Relaxed surfaces of Ba3Sr2Sn4O13 (P4/mmm)

Miller indices refer to the conventional cell with roughly a = 4.1 Å, c = 37.2 Å. A slab's termination, or an adsorbate's site, needn't be the most stable one. Unless it was free, the lattice is the bulk crystal's, which may come from another functional.

A (112) slab (18 Ba, 78 O, 24 Sn and 12 Sr atoms), relaxed in r2SCAN+rVV10 with the first 54 atoms held:
132
Lattice="5.8003 0 0 0 37.6722 0 0 0 24.3968" pbc="T T F"
O 2.9 7.314 10.612
Sn 0 26.119 10.607
Sr 0 7.571 10.652
O 1.45 17.72 10.766
O 4.35 17.72 10.766
O 1.45 36.556 10.766
O 4.35 36.556 10.766
Sn 2.9 9.321 10.924
Sr 2.9 27.869 10.879
O 0 28.125 10.919
Ba 0 11.393 11.247
O 2.9 11.376 11.245
O 2.9 30.229 11.247
Sr 0 30.485 11.287
O 1.45 2.968 11.402
O 4.35 2.968 11.402
O 1.45 21.797 11.401
O 4.35 21.797 11.401
Sn 2.9 13.416 11.562
Sn 2.9 32.235 11.56
Ba 0 15.459 11.881
O 2.9 15.457 11.881
Ba 0 34.306 11.883
O 2.9 34.291 11.88
O 1.45 25.882 12.037
O 4.35 25.882 12.037
Sn 2.9 17.497 12.198
Sn 2.9 36.333 12.198
O 1.45 9.111 12.359
O 4.35 9.111 12.359
Ba 0 0.687 12.514
O 2.9 0.702 12.516
Ba 0 19.534 12.516
O 2.9 19.536 12.516
Sn 2.9 2.758 12.837
Sn 2.9 21.577 12.834
O 1.45 13.196 12.996
O 4.35 13.196 12.996
O 1.45 32.025 12.995
O 4.35 32.025 12.995
Sr 0 4.508 13.11
O 2.9 4.764 13.15
Ba 0 23.6 13.149
O 2.9 23.617 13.152
O 0 6.868 13.477
Sr 2.9 7.124 13.517
Sn 2.9 25.672 13.472
O 1.45 17.273 13.631
O 4.35 17.273 13.631
O 1.45 36.109 13.631
O 4.35 36.109 13.631
Sr 0 27.422 13.745
Sn 0 8.874 13.79
O 2.9 27.679 13.785
O 5.466 31.234 7.726
O 0.011 12.158 7.846
Sn 0.011 9.858 7.939
O 4.304 18.024 8.015
O 1.534 36.921 8.031
Sr 0.189 27.968 8.165
Ba 2.92 11.725 8.504
O 2.353 28.796 8.525
Sr 2.991 30.831 8.544
O 1.574 22.304 8.607
O 4.353 22.273 8.614
O 1.484 3.59 8.703
O 4.184 3.65 8.693
O 0.245 15.868 8.739
Sn 5.727 32.842 8.738
O 5.547 34.796 8.744
Sn 0.053 13.914 8.761
Ba 2.981 16.162 9.036
Ba 2.826 35.029 9.039
Ba 2.821 1.538 9.214
O 1.44 26.302 9.189
O 4.392 26.426 9.198
Ba 2.975 20.335 9.308
O 1.429 9.771 9.382
O 4.389 9.771 9.382
Sn 5.702 18.102 9.355
Sn 0.107 36.958 9.353
O 5.618 1.188 9.678
O 0.155 19.985 9.759
Ba 2.958 24.232 9.762
O 1.582 32.589 9.806
Sn 5.73 3.419 9.894
O 4.244 13.728 9.888
Sn 0.062 22.172 9.869
O 1.559 13.554 9.963
O 4.372 32.468 10.116
Sr 2.832 4.978 10.275
O 0.003 24.072 10.552
O 0.018 5.278 10.734
O 0.018 29.715 13.663
O 0.003 10.921 13.845
Sr 2.832 30.015 14.122
O 4.372 2.525 14.28
O 1.559 21.439 14.433
Sn 0.062 12.821 14.527
O 4.244 21.265 14.509
Sn 5.73 31.574 14.503
O 1.582 2.404 14.591
Ba 2.958 10.761 14.635
O 0.155 15.008 14.638
O 5.618 33.805 14.719
Sn 5.702 16.891 15.042
O 1.429 25.222 15.015
O 4.389 25.222 15.015
Sn 0.107 35.708 15.044
Ba 2.975 14.658 15.089
O 4.392 8.567 15.199
O 1.44 8.691 15.207
Ba 2.821 33.455 15.183
Ba 2.981 18.831 15.36
Ba 2.826 37.637 15.358
Sn 0.053 21.079 15.635
O 5.547 0.197 15.652
Sn 5.727 2.151 15.659
O 0.245 19.125 15.658
O 4.184 31.343 15.704
O 1.484 31.403 15.693
O 1.574 12.689 15.789
O 4.353 12.72 15.783
Sr 2.991 4.162 15.853
O 2.353 6.197 15.872
Ba 2.92 23.268 15.893
Sr 0.189 7.025 16.231
O 4.304 16.969 16.382
O 1.534 35.744 16.366
Sn 0.011 25.135 16.458
O 0.011 22.835 16.551
O 5.466 3.759 16.671

A (112) slab with CO added as an adsorbate (18 Ba, 1 C, 79 O, 24 Sn and 12 Sr atoms), relaxed in r2SCAN+rVV10 with the first 79 atoms held:
134
Lattice="5.8003 0 0 0 37.6722 0 0 0 24.3968" pbc="T T F"
O 5.466 31.234 6.476
O 0.011 12.158 6.596
Sn 0.011 9.858 6.689
O 4.304 18.024 6.765
O 1.534 36.921 6.781
Sr 0.189 27.968 6.915
Ba 2.92 11.725 7.254
O 2.353 28.796 7.275
Sr 2.991 30.831 7.294
O 4.184 3.65 7.443
O 1.574 22.304 7.357
O 4.353 22.273 7.364
O 1.484 3.59 7.453
Sn 0.053 13.914 7.511
O 0.245 15.868 7.489
Sn 5.727 32.842 7.488
O 5.547 34.796 7.494
Ba 2.981 16.162 7.786
Ba 2.826 35.029 7.789
O 1.44 26.302 7.939
O 4.392 26.426 7.948
Ba 2.821 1.538 7.964
O 1.429 9.771 8.132
O 4.389 9.771 8.132
Sn 5.702 18.102 8.105
Ba 2.975 20.335 8.058
Sn 0.107 36.958 8.103
O 5.618 1.188 8.428
O 0.155 19.985 8.509
Ba 2.958 24.232 8.512
Sn 5.73 3.419 8.644
O 4.244 13.728 8.638
Sn 0.062 22.172 8.619
O 1.582 32.589 8.556
O 1.559 13.554 8.713
O 4.372 32.468 8.866
Sr 2.832 4.978 9.025
O 0.003 24.072 9.302
O 2.9 7.314 9.362
Sr 0 7.571 9.402
Sn 0 26.119 9.357
O 0.018 5.278 9.484
O 1.45 17.72 9.516
O 4.35 17.72 9.516
O 1.45 36.556 9.516
O 4.35 36.556 9.516
Sr 2.9 27.869 9.629
Sn 2.9 9.321 9.674
O 0 28.125 9.669
Ba 0 11.393 9.997
O 2.9 11.376 9.995
O 2.9 30.229 9.997
Sr 0 30.485 10.037
O 1.45 2.968 10.152
O 4.35 2.968 10.152
O 1.45 21.797 10.151
O 4.35 21.797 10.151
Sn 2.9 13.416 10.312
Sn 2.9 32.235 10.31
Ba 0 15.459 10.631
O 2.9 15.457 10.631
Ba 0 34.306 10.633
O 2.9 34.291 10.63
O 1.45 25.882 10.787
O 4.35 25.882 10.787
Sn 2.9 17.497 10.948
Sn 2.9 36.333 10.948
O 1.45 9.111 11.109
O 4.35 9.111 11.109
Ba 0 0.687 11.264
O 2.9 0.702 11.266
Ba 0 19.534 11.266
O 2.9 19.536 11.266
Sn 2.9 2.758 11.587
Sn 2.9 21.577 11.584
O 1.45 13.196 11.746
O 4.35 13.196 11.746
O 1.45 32.025 11.745
O 4.35 32.025 11.745
Sr 0.02 4.596 11.724
Ba 0.009 23.656 11.731
O 2.663 4.743 12.095
O 2.948 23.572 12.123
Sr 2.952 7.185 12.205
Sn 2.904 25.699 12.213
O 5.546 6.94 12.287
O 4.423 17.432 12.267
Sr 5.783 27.472 12.273
O 1.38 36.268 12.285
O 2.911 27.661 12.441
O 0.017 29.741 12.383
Sn 0.097 8.926 12.529
O 1.481 17.416 12.6
O 4.34 36.254 12.6
O 5.683 10.873 12.752
Sr 2.849 30 12.891
O 4.353 2.708 13.09
O 1.633 2.299 13.243
O 4.226 21.239 13.244
O 1.552 21.387 13.169
Sn 5.793 12.929 13.316
O 0.092 15.077 13.324
Sn 5.748 31.575 13.25
Ba 2.854 10.998 13.438
O 5.677 33.818 13.392
O 1.433 25.277 13.713
O 4.387 25.298 13.727
Sn 5.65 16.97 13.783
Sn 0.142 35.705 13.767
O 1.444 8.496 13.923
Ba 2.913 14.732 13.92
Ba 2.85 33.414 13.976
Ba 2.85 0.036 14.194
Ba 2.944 18.934 14.156
Sn 0.005 2.326 14.366
Sn 0.032 21.128 14.365
O 1.499 31.402 14.435
Sr 2.826 4.269 14.516
O 3.7 6.544 14.543
O 1.513 12.738 14.51
O 4.266 12.773 14.505
O 0.177 19.18 14.548
O 4.209 31.358 14.451
O 5.562 0.426 14.634
Ba 2.919 23.31 14.652
O 0.24 4.129 15.036
O 4.223 16.957 15.077
Sn 0.015 25.218 15.14
O 1.532 35.779 15.095
Sr 0.298 6.848 15.227
O 0.001 22.868 15.284
C 3.377 6.735 15.83
O 2.361 6.058 16.245
O 4.109 7.452 16.54
